Relaxed structures: Hf2NbMn8Al

One point defect at a time was put into Hf2NbMn8Al: Al-on-Mn antisite (next to 6 Mn); Al-on-Hf antisite (next to 3 Al, 12 Mn and 1 Nb). The perfect cell has 36 atoms. Its lattice was held, and the atoms relaxed.

Hf2NbMn8Al (P3m1), spin-polarized, relaxed in r2SCAN:
{"group": "P3m1", "cell": {"a": 4.794, "c": 8.1}, "sites": [["Al", "1c", "2/3", "1/3", 0.1259], ["Hf", "1a", 0, 0, 0.9988], ["Hf", "1c", "2/3", "1/3", 0.488], ["Mn", "1b", "1/3", "2/3", 0.0613], ["Mn", "1b", "1/3", "2/3", 0.5607], ["Mn", "3d", 0.162, 0.3241, 0.3066], ["Mn", "3d", 0.5047, 0.0094, 0.8099], ["Nb", "1a", 0, 0, 0.6286]]}

A neutral Al-on-Mn antisite (next to 6 Mn) in Hf2NbMn8Al (P3m1), 36-atom cell, spin-polarized, relaxed in r2SCAN (doubtful):
{"group": "P31m", "cell": {"a": 8.303, "c": 8.1}, "sites": [["Al", "1a", 0, 0, 0.0582], ["Al", "3c", 0, 0.3392, 0.1251], ["Hf", "3c", 0, 0.3352, 0.4879], ["Hf", "3c", 0, 0.6617, 0.9961], ["Mn", "1a", 0, 0, 0.5584], ["Mn", "2b", "1/3", "2/3", 0.0622], ["Mn", "2b", "1/3", "2/3", 0.5632], ["Mn", "3c", 0, 0.1731, 0.8061], ["Mn", "3c", 0, 0.8267, 0.3088], ["Mn", "6d", 0.1619, 0.4958, 0.81], ["Mn", "6d", 0.165, 0.6712, 0.3093], ["Nb", "3c", 0, 0.6688, 0.6277]]}

A neutral Al-on-Mn antisite (next to 6 Mn) in Hf2NbMn8Al (P3m1), 36-atom cell, spin-polarized, relaxed in PBEsol:
{"group": "P31m", "cell": {"a": 8.239, "c": 7.872}, "sites": [["Al", "1a", 0, 0, 0.0593], ["Al", "3c", 0, 0.3372, 0.1236], ["Hf", "3c", 0, 0.3359, 0.4893], ["Hf", "3c", 0, 0.6641, 0.9983], ["Mn", "1a", 0, 0, 0.5672], ["Mn", "2b", "1/3", "2/3", 0.0601], ["Mn", "2b", "1/3", "2/3", 0.5646], ["Mn", "3c", 0, 0.1753, 0.8044], ["Mn", "3c", 0, 0.8256, 0.3155], ["Mn", "6d", 0.1611, 0.4949, 0.8108], ["Mn", "6d", 0.1633, 0.6668, 0.306], ["Nb", "3c", 0, 0.6672, 0.6227]]}

A neutral Al-on-Hf antisite (next to 3 Al, 12 Mn and 1 Nb) in Hf2NbMn8Al (P3m1), 36-atom cell, spin-polarized, relaxed in r2SCAN (doubtful):
{"group": "P31m", "cell": {"a": 8.303, "c": 8.1}, "sites": [["Al", "1a", 0, 0, 0.9954], ["Al", "3c", 0, 0.6626, 0.1255], ["Hf", "2b", "1/3", "2/3", 0.0049], ["Hf", "3c", 0, 0.6676, 0.4867], ["Mn", "3c", 0, 0.1676, 0.3056], ["Mn", "3c", 0, 0.3214, 0.0574], ["Mn", "3c", 0, 0.3326, 0.5626], ["Mn", "3c", 0, 0.5123, 0.8112], ["Mn", "6d", 0.1645, 0.8303, 0.8128], ["Mn", "6d", 0.1703, 0.5027, 0.3065], ["Nb", "1a", 0, 0, 0.6403], ["Nb", "2b", "1/3", "2/3", 0.6146]]}

A neutral Al-on-Hf antisite (next to 3 Al, 12 Mn and 1 Nb) in Hf2NbMn8Al (P3m1), 36-atom cell, spin-polarized, relaxed in PBEsol:
{"group": "P31m", "cell": {"a": 8.239, "c": 7.872}, "sites": [["Al", "1a", 0, 0, 0.9968], ["Al", "3c", 0, 0.6702, 0.1206], ["Hf", "2b", "1/3", "2/3", 0.0021], ["Hf", "3c", 0, 0.6706, 0.4883], ["Mn", "3c", 0, 0.1603, 0.2998], ["Mn", "3c", 0, 0.3268, 0.0586], ["Mn", "3c", 0, 0.3351, 0.5632], ["Mn", "3c", 0, 0.5078, 0.8096], ["Mn", "6d", 0.1591, 0.8289, 0.8132], ["Mn", "6d", 0.1715, 0.5048, 0.3085], ["Nb", "1a", 0, 0, 0.6348], ["Nb", "2b", "1/3", "2/3", 0.6261]]}
